Relaxed surfaces of Al (Fm-3m)

Miller indices refer to the conventional cell with roughly a = 4.0 Å. A slab's termination, or an adsorbate's site, needn't be the most stable one. Unless it was free, the lattice is the bulk crystal's, which may come from another functional.

A (111) slab (Al7), relaxed in r2SCAN:
7
Lattice="2.8233 0 0 -1.4117 2.4451 0 0 0 27.7514" pbc="T T F"
Al 0 0 6.947
Al 0 1.63 9.284
Al 1.412 0.815 11.571
Al 0 0 13.876
Al 0 1.63 16.18
Al 1.412 0.815 18.468
Al 0 0 20.804

A (100) slab (Al8), relaxed in r2SCAN:
8
Lattice="2.8233 0 0 0 2.8233 0 0 0 27.8947" pbc="T T F"
Al 0 0 7.029
Al 1.412 1.412 9.029
Al 0 0 10.998
Al 1.412 1.412 12.952
Al 0 0 14.943
Al 1.412 1.412 16.897
Al 0 0 18.865
Al 1.412 1.412 20.865

A (311) slab (Al13), relaxed in r2SCAN:
13
Lattice="2.8233 0 0 -1.4117 4.6819 0 0 0 28.3664" pbc="T T F"
Al 1.41 4.654 7.048
Al -0.002 2.514 8.117
Al 1.412 0.384 9.427
Al 1.413 2.925 10.567
Al 0.001 0.809 11.798
Al 0 3.374 12.977
Al 1.412 1.277 14.183
Al 1.412 3.862 15.389
Al -0.001 1.745 16.569
Al -0.001 4.31 17.799
Al 1.411 2.17 18.94
Al 0.002 0.04 20.25
Al 0.002 2.582 21.319

A (221) slab (Al46), relaxed in r2SCAN:
46
Lattice="2.8233 0 0 0 16.9399 0 0 0 29.2256" pbc="T T F"
Al 0 0.124 7.045
Al 1.412 2.432 7.671
Al 1.412 10.88 7.711
Al 0 4.723 8.288
Al 0 13.19 8.335
Al 1.412 7.01 8.925
Al 1.412 15.499 8.884
Al 0 9.314 9.523
Al 0 0.934 9.662
Al 1.412 3.287 10.31
Al 1.412 11.716 10.321
Al 0 5.621 10.96
Al 0 14.105 10.954
Al 1.412 7.981 11.597
Al 1.412 16.441 11.596
Al 0 1.878 12.297
Al 0 10.319 12.258
Al 1.412 4.242 12.961
Al 1.412 12.7 12.951
Al 0 6.592 13.617
Al 0 15.057 13.615
Al 1.412 0.476 14.293
Al 1.412 8.934 14.267
Al 0 11.288 14.933
Al 0 2.83 14.959
Al 1.412 5.172 15.608
Al 1.412 13.646 15.61
Al 0 7.522 16.264
Al 0 16.004 16.274
Al 1.412 9.886 16.928
Al 1.412 1.445 16.968
Al 0 3.783 17.629
Al 0 12.263 17.629
Al 1.412 6.143 18.266
Al 1.412 14.598 18.272
Al 0 0.048 18.905
Al 0 8.477 18.916
Al 1.412 10.83 19.564
Al 1.412 2.45 19.703
Al 0 4.754 20.301
Al 0 13.205 20.341
Al 1.412 7.041 20.938
Al 1.412 15.514 20.891
Al 0 0.884 21.514
Al 0 9.332 21.555
Al 1.412 11.64 22.181

A (221) slab (Al23), relaxed in r2SCAN:
23
Lattice="2.8233 0 0 0 8.4699 0 0 0 28.5601" pbc="T T F"
Al 0 0.086 7.041
Al 1.412 2.393 7.675
Al 0 4.683 8.287
Al 1.412 6.989 8.866
Al 0 0.905 9.651
Al 1.412 3.27 10.303
Al 0 5.629 10.934
Al 1.412 7.964 11.59
Al 0 1.878 12.288
Al 1.412 4.237 12.95
Al 0 6.586 13.611
Al 1.412 0.471 14.28
Al 0 2.825 14.95
Al 1.412 5.174 15.61
Al 0 7.533 16.272
Al 1.412 1.447 16.97
Al 0 3.782 17.626
Al 1.412 6.141 18.257
Al 0 0.036 18.909
Al 1.412 2.422 19.695
Al 0 4.728 20.273
Al 1.412 7.018 20.885
Al 0 0.855 21.519

A (211) slab (Al19), relaxed in r2SCAN:
19
Lattice="2.8233 0 0 0 6.9157 0 0 0 28.5904" pbc="T T F"
Al 0 6.846 7.066
Al 1.412 4.592 7.843
Al 0 2.288 8.535
Al 1.412 6.892 9.48
Al 0 4.575 10.273
Al 1.412 2.281 11.022
Al 0 6.894 11.871
Al 1.412 4.583 12.681
Al 0 2.298 13.464
Al 1.412 0 14.295
Al 0 4.618 15.127
Al 1.412 2.333 15.909
Al 0 0.022 16.719
Al 1.412 4.635 17.568
Al 0 2.341 18.317
Al 1.412 0.023 19.11
Al 0 4.627 20.055
Al 1.412 2.323 20.748
Al 0 0.07 21.524
